Relaxed structures from a DFT study of AlH(acac) adsorbed on Al/Ni-terminated NiAl(110)

They can include metastable forms and reference structures, such as a clean host or a free molecule. Learned potentials proposed many of the starting structures, and made any amorphous part.

A slab (Al33C5H8Ni32O2), relaxed in rev-vdW-DF2 with the first 32 atoms held:
80
Lattice="9.9787 0 0 -3.3262 9.408 0 0 0 25" pbc="T T F"
Ni 0 0 6
Al 2.495 0 6
Ni 4.989 0 6
Al 7.484 0 6
Al -0.832 2.352 6
Ni 1.663 2.352 6
Al 4.158 2.352 6
Ni 6.652 2.352 6
Ni -1.663 4.704 6
Al 0.832 4.704 6
Ni 3.326 4.704 6
Al 5.821 4.704 6
Al -2.495 7.056 6
Ni 0 7.056 6
Al 2.495 7.056 6
Ni 4.989 7.056 6
Al 0.832 1.176 8.037
Ni 3.326 1.176 8.037
Al 5.821 1.176 8.037
Ni 8.316 1.176 8.037
Ni 0 3.528 8.037
Al 2.495 3.528 8.037
Ni 4.989 3.528 8.037
Al 7.484 3.528 8.037
Al -0.832 5.88 8.037
Ni 1.663 5.88 8.037
Al 4.158 5.88 8.037
Ni 6.653 5.88 8.037
Ni -1.663 8.232 8.037
Al 0.832 8.232 8.037
Ni 3.326 8.232 8.037
Al 5.821 8.232 8.037
Al -0.831 2.351 10.044
Ni 6.639 2.364 10.025
Ni -1.662 4.704 10.034
Ni 3.342 4.694 10.024
Ni -0.005 7.063 10.031
Al 2.496 7.056 10.044
Ni 4.992 7.056 10.034
Ni -3.313 9.405 10.033
Al 2.51 0.019 10.113
Ni 4.977 0.006 10.067
Ni 1.67 2.342 10.052
Al 4.14 2.325 10.084
Al 0.826 4.708 10.053
Al 5.827 4.712 10.062
Al 7.481 7.049 10.06
Al 4.166 9.404 10.054
Ni 8.352 1.18 11.975
Ni -0.02 3.517 11.977
Ni 4.979 3.511 12.007
Ni 1.664 5.907 11.974
Ni 6.656 5.879 12.005
Ni -1.685 8.194 11.978
Ni 3.332 8.206 11.98
Al 5.91 1.15 12.086
Al 2.444 3.589 12.076
Al 0.829 1.17 12.15
Al 7.477 3.524 12.155
Al -0.829 5.872 12.171
Al 4.163 5.867 12.155
Al 0.836 8.209 12.15
Al 5.821 8.228 12.171
Ni 3.359 1.177 12.272
H 3.284 0.991 13.852
Al 4.236 2.514 14.034
O 3.218 3.552 15.15
O 5.559 2.263 15.271
H 2.661 6.162 15.431
H 8.029 3.234 15.717
C 3.775 4.433 15.926
C 5.936 3.244 16.037
C 5.115 4.342 16.334
C 2.898 5.569 16.334
C 7.329 3.139 16.566
H 1.94 5.181 16.711
H 7.49 2.139 16.994
H 5.517 5.13 16.968
H 3.367 6.219 17.081
H 7.555 3.912 17.309

A slab (Al33C5H8Ni32O2), relaxed in rev-vdW-DF2 with the first 32 atoms held:
80
Lattice="9.9787 0 0 -3.3262 9.408 0 0 0 25" pbc="T T F"
Ni 0 0 6
Al 2.495 0 6
Ni 4.989 0 6
Al 7.484 0 6
Al -0.832 2.352 6
Ni 1.663 2.352 6
Al 4.158 2.352 6
Ni 6.652 2.352 6
Ni -1.663 4.704 6
Al 0.832 4.704 6
Ni 3.326 4.704 6
Al 5.821 4.704 6
Al -2.495 7.056 6
Ni 0 7.056 6
Al 2.495 7.056 6
Ni 4.989 7.056 6
Al 0.832 1.176 8.037
Ni 3.326 1.176 8.037
Al 5.821 1.176 8.037
Ni 8.316 1.176 8.037
Ni 0 3.528 8.037
Al 2.495 3.528 8.037
Ni 4.989 3.528 8.037
Al 7.484 3.528 8.037
Al -0.832 5.88 8.037
Ni 1.663 5.88 8.037
Al 4.158 5.88 8.037
Ni 6.653 5.88 8.037
Ni -1.663 8.232 8.037
Al 0.832 8.232 8.037
Ni 3.326 8.232 8.037
Al 5.821 8.232 8.037
Al -0.831 2.353 10.044
Ni 6.639 2.363 10.024
Ni -1.663 4.706 10.034
Ni 3.343 4.694 10.026
Ni -0.007 7.066 10.033
Al 2.494 7.056 10.044
Ni 4.99 7.056 10.034
Ni -3.317 9.405 10.031
Al 2.508 0.02 10.112
Ni 4.978 0.003 10.053
Ni 1.674 2.342 10.066
Al 4.14 2.326 10.084
Al 0.826 4.71 10.054
Al 5.826 4.712 10.063
Al 7.479 7.05 10.06
Al 4.164 9.404 10.053
Ni 8.342 1.185 11.974
Ni -0.025 3.523 11.98
Ni 4.977 3.511 12.009
Ni 1.656 5.914 11.975
Ni 6.651 5.882 12.005
Ni -1.69 8.198 11.977
Ni 3.324 8.208 11.977
Al 5.897 1.147 12.075
Al 0.81 1.171 12.15
Al 2.442 3.601 12.087
Al 0.829 8.225 12.15
Al 7.471 3.528 12.155
Al -0.834 5.877 12.171
Al 4.157 5.871 12.157
Al 5.813 8.231 12.171
Ni 3.32 1.204 12.271
H 3.174 1.063 13.85
Al 4.285 2.475 14.035
O 5.609 1.865 15.147
O 3.595 3.621 15.281
H 8.25 2.233 15.43
H 3.649 6.265 15.761
C 6.245 2.683 15.931
C 4.384 4.302 16.058
C 7.614 2.248 16.334
C 5.697 3.905 16.353
C 3.805 5.566 16.602
H 7.579 1.213 16.706
H 6.298 4.545 16.996
H 2.811 5.366 17.029
H 8.064 2.908 17.084
H 4.452 6.039 17.349

A slab (Al33C5H8Ni32O2), relaxed in rev-vdW-DF2 with the first 32 atoms held:
80
Lattice="9.9787 0 0 -3.3262 9.408 0 0 0 25" pbc="T T F"
Ni 0 0 6
Al 2.495 0 6
Ni 4.989 0 6
Al 7.484 0 6
Al -0.832 2.352 6
Ni 1.663 2.352 6
Al 4.158 2.352 6
Ni 6.652 2.352 6
Ni -1.663 4.704 6
Al 0.832 4.704 6
Ni 3.326 4.704 6
Al 5.821 4.704 6
Al -2.495 7.056 6
Ni 0 7.056 6
Al 2.495 7.056 6
Ni 4.989 7.056 6
Al 0.832 1.176 8.037
Ni 3.326 1.176 8.037
Al 5.821 1.176 8.037
Ni 8.316 1.176 8.037
Ni 0 3.528 8.037
Al 2.495 3.528 8.037
Ni 4.989 3.528 8.037
Al 7.484 3.528 8.037
Al -0.832 5.88 8.037
Ni 1.663 5.88 8.037
Al 4.158 5.88 8.037
Ni 6.653 5.88 8.037
Ni -1.663 8.232 8.037
Al 0.832 8.232 8.037
Ni 3.326 8.232 8.037
Al 5.821 8.232 8.037
Ni 4.98 0.003 10.032
Al 7.482 0.004 10.043
Ni 1.668 2.344 10.032
Al 0.834 4.703 10.043
Ni 8.305 4.722 10.036
Ni 0 7.053 10.038
Ni 5.01 7.054 10.034
Ni 6.649 9.407 10.038
Al -0.828 2.35 10.053
Al 4.165 2.362 10.09
Ni 6.634 2.366 10.067
Ni 3.345 4.691 10.066
Al 5.814 4.695 10.077
Al -2.492 7.06 10.071
Al 2.491 7.059 10.053
Al -0.84 9.397 10.053
Ni 3.295 1.132 11.966
Ni 8.315 1.152 11.979
Ni 0.032 3.534 11.974
Ni 1.64 5.872 11.978
Ni -1.66 8.236 12.002
Ni 3.322 8.265 11.973
Al 5.821 1.162 12.141
Al 2.481 3.524 12.14
Al 7.567 3.5 12.088
Ni 6.645 5.869 12.052
Al 4.102 5.95 12.084
Al 0.825 1.174 12.172
Ni 4.993 3.536 12.183
Al -0.84 5.877 12.178
Al 0.832 8.226 12.172
Al 5.821 8.223 12.178
H 4.822 3.311 13.707
Al 5.908 4.837 14.013
O 4.745 5.558 15.237
O 6.925 3.993 15.285
H 2.287 5.18 16.189
H 7.334 1.572 16.315
C 6.395 3.473 16.349
C 4.386 4.91 16.302
C 5.139 3.857 16.845
C 3.099 5.358 16.914
C 7.216 2.417 17.015
H 3.132 6.444 17.084
H 8.227 2.806 17.207
H 4.762 3.359 17.736
H 6.768 2.059 17.948
H 2.875 4.837 17.852

A slab (Al33C5H8Ni32O2), relaxed in rev-vdW-DF2 with the first 32 atoms held:
80
Lattice="9.9787 0 0 -3.3262 9.408 0 0 0 25" pbc="T T F"
Ni 0 0 6
Al 2.495 0 6
Ni 4.989 0 6
Al 7.484 0 6
Al -0.832 2.352 6
Ni 1.663 2.352 6
Al 4.158 2.352 6
Ni 6.652 2.352 6
Ni -1.663 4.704 6
Al 0.832 4.704 6
Ni 3.326 4.704 6
Al 5.821 4.704 6
Al -2.495 7.056 6
Ni 0 7.056 6
Al 2.495 7.056 6
Ni 4.989 7.056 6
Al 0.832 1.176 8.037
Ni 3.326 1.176 8.037
Al 5.821 1.176 8.037
Ni 8.316 1.176 8.037
Ni 0 3.528 8.037
Al 2.495 3.528 8.037
Ni 4.989 3.528 8.037
Al 7.484 3.528 8.037
Al -0.832 5.88 8.037
Ni 1.663 5.88 8.037
Al 4.158 5.88 8.037
Ni 6.653 5.88 8.037
Ni -1.663 8.232 8.037
Al 0.832 8.232 8.037
Ni 3.326 8.232 8.037
Al 5.821 8.232 8.037
Al 7.488 0.017 10.032
Ni 1.661 2.348 10.034
Ni 6.65 2.361 10.028
Ni 3.321 4.704 10.035
Ni 8.307 4.706 10.036
Al 2.484 7.041 10.043
Ni -0.006 7.054 10.035
Ni 1.674 9.399 10.031
Al 2.495 0.004 10.053
Al -0.83 2.358 10.062
Al 4.152 2.353 10.056
Al 0.823 4.699 10.062
Al 5.812 4.711 10.055
Al -2.493 7.054 10.061
Ni 4.99 7.089 10.068
Ni 6.641 9.399 10.065
Ni 3.316 8.268 11.949
Ni 3.317 1.183 11.983
Ni 8.3 1.168 11.971
Ni -0.007 3.529 11.997
Ni 4.978 3.534 11.986
Ni 1.647 5.872 11.981
Ni 6.649 5.87 11.974
Ni -1.644 8.239 11.979
Al 5.803 1.19 12.125
Al 4.148 5.892 12.144
Al 0.828 1.185 12.168
Al 2.486 3.532 12.162
Al 7.479 3.524 12.165
Al -0.838 5.881 12.165
Al 0.836 8.242 12.153
Al 5.876 8.216 12.296
H 5.625 8.358 14.213
Al 3.946 8.566 14.15
H 4.45 2.162 15.14
O 6.606 0.513 15.185
H 1.212 5.536 15.181
O 3.322 7.234 15.252
C 5.435 0.394 15.745
C 2.142 7.33 15.78
C 1.496 8.562 15.98
C 4.758 1.678 16.087
C 1.485 6.038 16.13
H 0.5 8.557 16.42
H 5.471 2.36 16.572
H 2.201 5.379 16.642
H 3.873 1.532 16.716
H 0.582 6.17 16.736

A slab (Al33C5H8Ni32O2), relaxed in rev-vdW-DF2 with the first 32 atoms held:
80
Lattice="9.9787 0 0 -3.3262 9.408 0 0 0 25" pbc="T T F"
Ni 0 0 6
Al 2.495 0 6
Ni 4.989 0 6
Al 7.484 0 6
Al -0.832 2.352 6
Ni 1.663 2.352 6
Al 4.158 2.352 6
Ni 6.652 2.352 6
Ni -1.663 4.704 6
Al 0.832 4.704 6
Ni 3.326 4.704 6
Al 5.821 4.704 6
Al -2.495 7.056 6
Ni 0 7.056 6
Al 2.495 7.056 6
Ni 4.989 7.056 6
Al 0.832 1.176 8.037
Ni 3.326 1.176 8.037
Al 5.821 1.176 8.037
Ni 8.316 1.176 8.037
Ni 0 3.528 8.037
Al 2.495 3.528 8.037
Ni 4.989 3.528 8.037
Al 7.484 3.528 8.037
Al -0.832 5.88 8.037
Ni 1.663 5.88 8.037
Al 4.158 5.88 8.037
Ni 6.653 5.88 8.037
Ni -1.663 8.232 8.037
Al 0.832 8.232 8.037
Ni 3.326 8.232 8.037
Al 5.821 8.232 8.037
Ni 1.669 2.342 10.05
Al -0.832 2.351 10.044
Ni 6.638 2.365 10.026
Ni -1.663 4.704 10.034
Ni 3.341 4.695 10.023
Ni -0.006 7.063 10.031
Al 2.496 7.057 10.044
Ni 4.991 7.056 10.034
Ni -3.314 9.405 10.033
Al 2.51 0.019 10.112
Ni 4.976 0.008 10.069
Al 4.14 2.326 10.084
Al 0.826 4.709 10.052
Al 5.826 4.711 10.063
Al 7.481 7.049 10.059
Al 4.166 9.405 10.055
Ni 8.352 1.18 11.975
Ni -0.021 3.517 11.976
Ni 4.978 3.51 12.009
Ni 1.664 5.907 11.973
Ni 6.656 5.879 12.004
Ni -1.685 8.195 11.977
Ni 3.332 8.206 11.981
Al 0.83 1.171 12.15
Al 5.91 1.151 12.09
Al 2.442 3.588 12.072
Al 0.836 8.207 12.15
Al 7.477 3.524 12.158
Al -0.829 5.872 12.17
Al 4.163 5.866 12.155
Al 5.821 8.228 12.171
Ni 3.362 1.173 12.27
H 3.295 0.982 13.85
Al 4.218 2.522 14.034
O 3.135 3.537 15.112
O 5.518 2.337 15.304
H 2.476 6.126 15.337
H 7.937 3.402 15.801
C 3.639 4.449 15.889
C 5.838 3.339 16.068
C 4.971 4.41 16.331
C 2.713 5.559 16.256
C 7.22 3.292 16.633
H 1.761 5.144 16.619
H 5.328 5.22 16.965
H 3.142 6.239 17.001
H 7.405 2.303 17.076
H 7.399 4.08 17.372
